Relaxed structures: I41/amd TiO2(112) on P4/nmm SrTiN2(001)

1 cell of TiO2(112) on 2 of SrTiN2(001), with [11-1] along [110]; the film is strained by +2.4% and +0.4% in the plane and −1.7% along its normal. The learned potential PET-MAD placed the film on the substrate, for up to three pairs of terminations. DFT then relaxed up to 6 Å on each side of the interface, with the rest of the substrate held and the rest of the film rigid, and the same atoms of each slab alone.

The interface (24 N, 32 O, 12 Sr and 28 Ti atoms), relaxed in r2SCAN+rVV10:
96
Lattice="3.877 3.877 0 -3.877 3.877 0 0 0 56" pbc="T T F"
Sr 0.007 1.942 7.532
Sr 0.007 5.819 7.532
N -1.935 3.877 7.689
N 1.942 3.877 7.689
Ti -1.937 3.88 9.505
Ti 1.94 3.88 9.505
N -0.002 0.002 10.164
N 1.935 1.941 10.166
N -0.002 3.879 10.164
N 1.935 5.818 10.166
Ti 0 1.94 10.822
Ti 0 5.817 10.822
N 0 1.939 12.65
N 0 5.816 12.65
Sr -1.938 3.877 12.757
Sr 1.938 3.877 12.757
Sr 0 1.939 15.247
Sr 0 5.816 15.247
N -1.938 3.877 15.354
N 1.938 3.877 15.354
Ti -1.938 3.877 17.182
Ti 1.938 3.877 17.182
N 0 0 17.848
N -1.938 1.939 17.848
N 1.939 1.939 17.848
N 0 3.877 17.848
Ti 0 1.939 18.515
Ti 0 5.816 18.515
N 0 1.939 20.343
N 0 5.816 20.343
Sr -1.938 3.877 20.449
Sr 1.938 3.877 20.449
Sr 0 1.939 22.939
Sr 0 5.816 22.939
N -1.938 3.877 23.046
N 1.938 3.877 23.046
Ti -1.944 3.877 24.877
Ti 1.937 3.873 24.877
N 1.933 1.937 25.536
N -0.004 3.875 25.491
N 3.873 3.874 25.536
N 1.933 5.814 25.492
Ti -0.015 1.944 26.201
Ti 0.002 5.803 26.201
N -0.05 1.971 27.999
N 0.027 5.77 27.999
Sr -1.964 3.882 28.266
Sr 1.94 3.857 28.265
O 2.01 2.914 30.562
O -2.92 3.964 30.56
Ti 1.003 1.737 31.55
Ti -0.217 6.834 31.552
O -0.482 0.537 32.512
O -1.415 5.346 32.507
O 0.006 2.963 32.712
O 1.01 5.837 32.712
Ti -1.189 1.837 33.793
Ti -0.119 4.642 33.792
O -1.439 3.46 34.702
O 1.506 4.39 34.701
O 0.03 1.078 35.1
O -0.88 5.862 35.094
Ti 2.727 3.685 36.059
Ti -2.146 4.684 36.062
O 1.484 2.477 37.017
O -3.348 3.422 37.007
O -0.95 3.934 37.402
O 1.972 4.882 37.395
Ti -2.156 2.678 38.352
Ti 0.725 3.677 38.355
O -0.477 2.415 39.3
O 0.477 5.347 39.311
O 1.92 2.927 39.695
O -2.911 3.875 39.688
Ti 0.714 1.672 40.646
Ti -0.282 6.547 40.649
O 3.348 4.34 41.604
O -1.484 5.286 41.593
O -0.041 2.869 41.981
O 0.914 5.797 41.989
Ti -1.288 1.664 42.942
Ti -0.292 4.542 42.939
O -1.549 3.366 43.88
O 1.414 4.277 43.874
O -0.064 0.953 44.266
O -1.002 5.765 44.264
Ti 2.664 3.5 45.213
Ti -2.33 4.617 45.215
O 1.399 2.398 46.227
O 0.443 7.229 46.228
O -1.043 3.933 46.471
O 1.978 4.79 46.465
Ti -2.147 2.372 47.442
Ti 0.42 3.682 47.444
O -0.549 2.504 48.425
O 0.556 5.278 48.428

The strained slab of I41/amd TiO2(112) alone (32 O and 16 Ti atoms), relaxed in r2SCAN+rVV10:
48
Lattice="3.877 3.877 0 -3.877 3.877 0 0 0 32" pbc="T T F"
O 2.019 2.859 7.069
O -2.987 3.986 7.065
Ti 1.025 1.702 8.043
Ti -0.262 6.866 8.043
O -0.516 0.549 9.05
O -1.411 5.319 9.043
O 0.027 2.969 9.251
O 1.008 5.867 9.251
Ti -1.204 1.853 10.281
Ti -0.111 4.637 10.28
O -1.428 3.467 11.232
O 1.504 4.409 11.231
O 0.03 1.082 11.624
O -0.886 5.871 11.617
Ti 2.726 3.692 12.561
Ti -2.147 4.691 12.564
O 1.482 2.483 13.519
O -3.349 3.429 13.509
O -0.952 3.941 13.904
O 1.971 4.889 13.896
Ti -2.158 2.685 14.854
Ti 0.723 3.684 14.857
O -0.479 2.422 15.802
O 0.476 5.354 15.812
O 1.919 2.934 16.197
O -2.913 3.882 16.19
Ti 0.713 1.679 17.147
Ti -0.283 6.554 17.151
O 3.346 4.347 18.106
O -1.485 5.293 18.095
O -0.042 2.876 18.483
O 0.912 5.804 18.49
Ti -1.29 1.671 19.444
Ti -0.294 4.549 19.441
O -1.55 3.373 20.382
O 1.413 4.284 20.376
O -0.066 0.96 20.768
O -1.003 5.772 20.766
Ti 2.662 3.507 21.714
Ti -2.332 4.624 21.717
O 1.397 2.405 22.729
O 0.442 7.236 22.73
O -1.044 3.94 22.973
O 1.976 4.797 22.967
Ti -2.148 2.379 23.944
Ti 0.419 3.689 23.946
O -0.55 2.511 24.927
O 0.554 5.285 24.93
